Relaxed structures from a DFT study of Br in place of one Ru atom 4.2 Å below the Ru/Si-terminated CsCl-type RuSi(110) surface

They can include metastable forms, forms that only their symmetry keeps from distorting, and reference structures, such as a clean host or a free molecule. Many lattices were held, and may come from another functional. Learned potentials proposed many of the starting structures, and made any amorphous part.

A slab (1 Br, 35 Ru and 36 Si atoms), relaxed in rev-vdW-DF2 with the first 24 atoms held:
72
Lattice="8.7915 0 0 -2.9305 8.2887 0 0 0 23.9" pbc="T T F"
Ru 4.396 0 5.5
Si 1.954 0.691 5.5
Ru -0.488 1.381 5.5
Si 5.861 2.072 5.5
Ru 3.419 2.763 5.5
Si 0.977 3.454 5.5
Ru -1.465 4.144 5.5
Si 4.884 4.835 5.5
Ru 2.442 5.526 5.5
Si 0 6.216 5.5
Ru -2.442 6.907 5.5
Si 3.907 7.598 5.5
Si 0 0 7.572
Ru 6.349 0.691 7.572
Si 3.907 1.381 7.572
Ru 1.465 2.072 7.572
Si -0.977 2.763 7.572
Ru 5.373 3.454 7.572
Si 2.93 4.144 7.572
Ru 0.488 4.835 7.572
Si -1.954 5.526 7.572
Ru 4.396 6.216 7.572
Si 1.954 6.907 7.572
Ru -0.489 7.598 7.572
Ru 4.399 0.001 9.633
Si 1.955 0.698 9.648
Ru 8.296 1.376 9.628
Si 5.859 2.073 9.641
Ru 3.429 2.766 9.626
Si 0.979 3.449 9.648
Ru 7.317 4.14 9.632
Si 4.879 4.835 9.641
Ru 2.446 5.528 9.633
Ru -2.44 6.905 9.637
Si 3.908 7.598 9.641
Si 0.001 6.22 9.658
Si 0.022 0.01 11.721
Ru 6.355 0.696 11.71
Si 3.89 1.384 11.729
Ru 1.471 2.075 11.665
Si -0.963 2.77 11.719
Ru 5.355 3.45 11.719
Si 2.911 4.134 11.733
Ru 0.478 4.83 11.688
Si -1.951 5.532 11.71
Ru 4.396 6.22 11.714
Si 1.952 6.905 11.719
Ru -0.47 7.601 11.71
Ru -0.418 1.407 13.725
Ru -1.464 4.16 13.73
Ru 2.402 5.524 13.731
Ru -2.413 6.93 13.737
Ru 4.404 0.017 13.759
Si 5.871 2.062 13.815
Ru 3.324 2.746 13.775
Si 4.907 4.842 13.805
Si -0.005 6.226 13.826
Si 3.907 7.588 13.812
Si 0.981 3.4 13.934
Si 1.937 0.746 13.98
Ru 5.305 3.406 15.734
Ru 4.386 6.201 15.735
Ru 6.483 0.701 15.755
Si 7.729 2.817 15.823
Ru 0.428 4.777 15.788
Ru -0.453 7.586 15.793
Si 4.015 1.273 15.917
Si 2.983 4.203 15.87
Si 2.009 6.943 15.943
Si -2.873 8.208 15.898
Si 6.79 5.484 15.974
Br 1.704 3.792 17.9

A slab (1 Br, 35 Ru and 36 Si atoms), relaxed in rev-vdW-DF2 with the first 24 atoms held:
72
Lattice="8.7915 0 0 -2.9305 8.2887 0 0 0 23.9" pbc="T T F"
Ru 4.396 0 5.5
Si 1.954 0.691 5.5
Ru -0.488 1.381 5.5
Si 5.861 2.072 5.5
Ru 3.419 2.763 5.5
Si 0.977 3.454 5.5
Ru -1.465 4.144 5.5
Si 4.884 4.835 5.5
Ru 2.442 5.526 5.5
Si 0 6.216 5.5
Ru -2.442 6.907 5.5
Si 3.907 7.598 5.5
Si 0 0 7.572
Ru 6.349 0.691 7.572
Si 3.907 1.381 7.572
Ru 1.465 2.072 7.572
Si -0.977 2.763 7.572
Ru 5.373 3.454 7.572
Si 2.93 4.144 7.572
Ru 0.488 4.835 7.572
Si -1.954 5.526 7.572
Ru 4.396 6.216 7.572
Si 1.954 6.907 7.572
Ru -0.489 7.598 7.572
Ru 4.399 0.001 9.631
Si 1.955 0.697 9.649
Ru 8.296 1.382 9.631
Si 5.86 2.069 9.642
Ru 3.43 2.768 9.629
Si 0.981 3.448 9.647
Ru 7.315 4.142 9.635
Si 4.879 4.834 9.641
Ru 2.443 5.527 9.631
Ru 6.348 6.908 9.633
Si 3.909 7.597 9.64
Si 0.001 6.214 9.656
Si 0.015 0.005 11.725
Ru 6.355 0.69 11.712
Si 3.894 1.375 11.728
Ru 1.477 2.074 11.67
Si -0.954 2.768 11.72
Ru 5.356 3.444 11.728
Si 2.914 4.129 11.731
Ru 0.48 4.836 11.694
Si -1.951 5.524 11.71
Ru 4.393 6.212 11.706
Si 1.948 6.907 11.715
Ru -0.483 7.603 11.698
Ru -0.413 1.409 13.732
Ru -1.448 4.142 13.739
Ru 2.417 5.497 13.727
Ru -2.418 6.904 13.722
Si 5.882 2.086 13.815
Ru 3.343 2.711 13.793
Si 4.891 4.853 13.808
Si 0.003 6.207 13.818
Si 3.896 7.596 13.809
Ru 1.464 8.276 13.751
Si 1.929 0.732 13.934
Si 0.989 3.396 13.978
Ru 6.431 0.732 15.746
Ru 5.308 3.483 15.74
Ru 4.373 6.226 15.739
Ru 0.478 4.86 15.791
Ru -0.55 7.603 15.787
Si 5.843 8.209 15.818
Si 4.06 1.376 15.881
Si 7.743 2.869 15.906
Si 2.89 4.216 15.867
Si 1.995 6.954 15.945
Si 6.793 5.521 15.991
Br 2.736 0.92 17.875

A slab (1 Br, 35 Ru and 36 Si atoms), relaxed in rev-vdW-DF2 with the first 24 atoms held:
72
Lattice="8.7915 0 0 -2.9305 8.2887 0 0 0 23.9" pbc="T T F"
Ru 4.396 0 5.5
Si 1.954 0.691 5.5
Ru -0.488 1.381 5.5
Si 5.861 2.072 5.5
Ru 3.419 2.763 5.5
Si 0.977 3.454 5.5
Ru -1.465 4.144 5.5
Si 4.884 4.835 5.5
Ru 2.442 5.526 5.5
Si 0 6.216 5.5
Ru -2.442 6.907 5.5
Si 3.907 7.598 5.5
Si 0 0 7.572
Ru 6.349 0.691 7.572
Si 3.907 1.381 7.572
Ru 1.465 2.072 7.572
Si -0.977 2.763 7.572
Ru 5.373 3.454 7.572
Si 2.93 4.144 7.572
Ru 0.488 4.835 7.572
Si -1.954 5.526 7.572
Ru 4.396 6.216 7.572
Si 1.954 6.907 7.572
Ru -0.489 7.598 7.572
Ru 4.403 0.004 9.623
Si 1.951 0.691 9.645
Ru 8.295 1.385 9.625
Si 5.872 2.071 9.638
Ru 3.423 2.768 9.624
Si 0.97 3.446 9.644
Ru 7.325 4.146 9.645
Si 4.89 4.846 9.639
Ru 2.438 5.527 9.633
Si -0.012 6.223 9.641
Ru 6.349 6.903 9.627
Si 3.913 7.6 9.642
Si 0.009 0.003 11.68
Ru 6.354 0.699 11.703
Si 3.886 1.369 11.705
Ru 1.455 2.076 11.672
Ru 5.374 3.454 11.715
Si 2.928 4.146 11.716
Ru 0.471 4.834 11.718
Ru 4.403 6.22 11.696
Si 1.966 6.923 11.706
Ru -0.486 7.598 11.682
Si -1.002 2.845 11.818
Si -1.922 5.443 11.821
Ru -0.458 1.384 13.711
Ru 3.378 2.749 13.713
Ru 2.441 5.53 13.712
Ru -2.412 6.903 13.705
Ru 1.45 8.283 13.721
Si 1.973 0.695 13.827
Si 5.889 2.123 13.775
Si 0.907 3.48 13.805
Si 4.972 4.834 13.783
Si -0.029 6.169 13.825
Si 3.897 7.591 13.799
Ru 6.354 0.713 15.713
Si 7.765 2.819 15.708
Ru 5.401 3.469 15.698
Ru 4.429 6.24 15.726
Ru 1.462 2.146 15.784
Si 3.006 4.184 15.793
Ru 0.56 4.829 15.775
Si -1.919 5.477 15.778
Ru -0.508 7.596 15.757
Si -0.008 0.039 15.912
Si 3.909 1.375 15.884
Si 1.989 6.953 15.895
Br 0.579 3.329 18.047

A slab (1 Br, 35 Ru and 36 Si atoms), relaxed in rev-vdW-DF2 with the first 24 atoms held:
72
Lattice="8.7915 0 0 -2.9305 8.2887 0 0 0 23.9" pbc="T T F"
Ru 4.396 0 5.5
Si 1.954 0.691 5.5
Ru -0.488 1.381 5.5
Si 5.861 2.072 5.5
Ru 3.419 2.763 5.5
Si 0.977 3.454 5.5
Ru -1.465 4.144 5.5
Si 4.884 4.835 5.5
Ru 2.442 5.526 5.5
Si 0 6.216 5.5
Ru -2.442 6.907 5.5
Si 3.907 7.598 5.5
Si 0 0 7.572
Ru 6.349 0.691 7.572
Si 3.907 1.381 7.572
Ru 1.465 2.072 7.572
Si -0.977 2.763 7.572
Ru 5.373 3.454 7.572
Si 2.93 4.144 7.572
Ru 0.488 4.835 7.572
Si -1.954 5.526 7.572
Ru 4.396 6.216 7.572
Si 1.954 6.907 7.572
Ru -0.489 7.598 7.572
Ru 4.389 0 9.621
Si 1.949 0.69 9.643
Ru -0.488 1.386 9.626
Si 5.871 2.069 9.642
Ru 3.419 2.764 9.63
Si 0.97 3.445 9.637
Ru -1.463 4.146 9.638
Si 4.891 4.846 9.641
Ru 2.438 5.524 9.625
Si -0.011 6.22 9.637
Ru -2.434 6.906 9.63
Si 3.91 7.598 9.645
Ru 6.346 0.693 11.672
Si 3.894 1.37 11.707
Ru 1.456 2.072 11.697
Ru 5.394 3.46 11.708
Si 2.935 4.151 11.711
Ru 0.482 4.836 11.713
Ru 4.401 6.216 11.684
Si 1.974 6.923 11.708
Ru -0.485 7.594 11.706
Si 5.854 8.284 11.682
Si -1.004 2.841 11.806
Si 6.864 5.436 11.826
Ru 4.425 0.008 13.728
Ru 8.27 1.372 13.695
Ru 3.429 2.777 13.699
Ru 2.465 5.535 13.72
Ru 6.335 6.886 13.711
Si 1.961 0.698 13.792
Si 5.89 2.137 13.802
Si 0.915 3.476 13.777
Si 4.943 4.821 13.827
Si -0.046 6.164 13.786
Si 3.897 7.584 13.829
Ru 1.434 2.076 15.7
Si -0.97 2.862 15.686
Ru 0.467 4.846 15.712
Ru -0.513 7.58 15.721
Ru 6.349 0.765 15.777
Si 3.82 1.34 15.823
Ru 5.313 3.394 15.779
Si 6.836 5.47 15.805
Ru 4.402 6.221 15.763
Si -0.007 0.018 15.911
Si 2.894 4.149 15.863
Si 1.948 6.946 15.888
Br 6.137 2.188 18.065

A slab (1 Br, 35 Ru and 36 Si atoms), relaxed in rev-vdW-DF2 with the first 24 atoms held:
72
Lattice="8.7915 0 0 -2.9305 8.2887 0 0 0 23.9" pbc="T T F"
Ru 4.396 0 5.5
Si 1.954 0.691 5.5
Ru -0.488 1.381 5.5
Si 5.861 2.072 5.5
Ru 3.419 2.763 5.5
Si 0.977 3.454 5.5
Ru -1.465 4.144 5.5
Si 4.884 4.835 5.5
Ru 2.442 5.526 5.5
Si 0 6.216 5.5
Ru -2.442 6.907 5.5
Si 3.907 7.598 5.5
Si 0 0 7.572
Ru 6.349 0.691 7.572
Si 3.907 1.381 7.572
Ru 1.465 2.072 7.572
Si -0.977 2.763 7.572
Ru 5.373 3.454 7.572
Si 2.93 4.144 7.572
Ru 0.488 4.835 7.572
Si -1.954 5.526 7.572
Ru 4.396 6.216 7.572
Si 1.954 6.907 7.572
Ru -0.489 7.598 7.572
Ru 4.398 0 9.644
Si 1.939 0.723 9.576
Si 5.86 2.069 9.64
Ru 7.327 4.136 9.649
Si 4.886 4.84 9.642
Si 0.015 6.184 9.593
Ru 6.347 6.904 9.644
Si 3.905 7.596 9.636
Ru 8.29 1.383 9.657
Ru 3.419 2.77 9.651
Si 0.977 3.45 9.686
Ru 2.455 5.52 9.655
Si 8.63 0.051 11.742
Ru 6.314 0.7 11.746
Si 3.964 1.513 11.737
Ru 1.458 2.064 11.733
Ru 5.374 3.461 11.739
Ru 0.503 4.819 11.73
Si 6.798 5.413 11.734
Ru 4.424 6.212 11.746
Si 2.093 6.853 11.74
Si -0.965 2.769 11.768
Si 2.918 4.138 11.768
Br -0.5 7.635 12.03
Ru -0.491 1.391 13.803
Ru 3.396 2.764 13.797
Ru -1.448 4.149 13.796
Ru 2.442 5.522 13.803
Ru -2.386 6.936 13.759
Ru 1.404 8.27 13.759
Si 5.833 2.066 13.888
Si 0.974 3.457 13.941
Si 4.91 4.853 13.886
Si 3.901 7.601 13.879
Si 1.9 0.831 14.137
Si 0.047 6.088 14.119
Ru 6.303 0.681 15.798
Ru 5.369 3.459 15.815
Ru 4.438 6.237 15.798
Ru 0.512 4.787 15.949
Ru -0.49 7.6 15.904
Si 8.77 0.034 16.047
Ru 1.434 2.135 15.958
Si -1.947 5.508 16.048
Si 1.971 6.881 16.043
Si 3.895 1.407 16.052
Si 7.77 2.745 16.093
Si 2.968 4.178 16.094
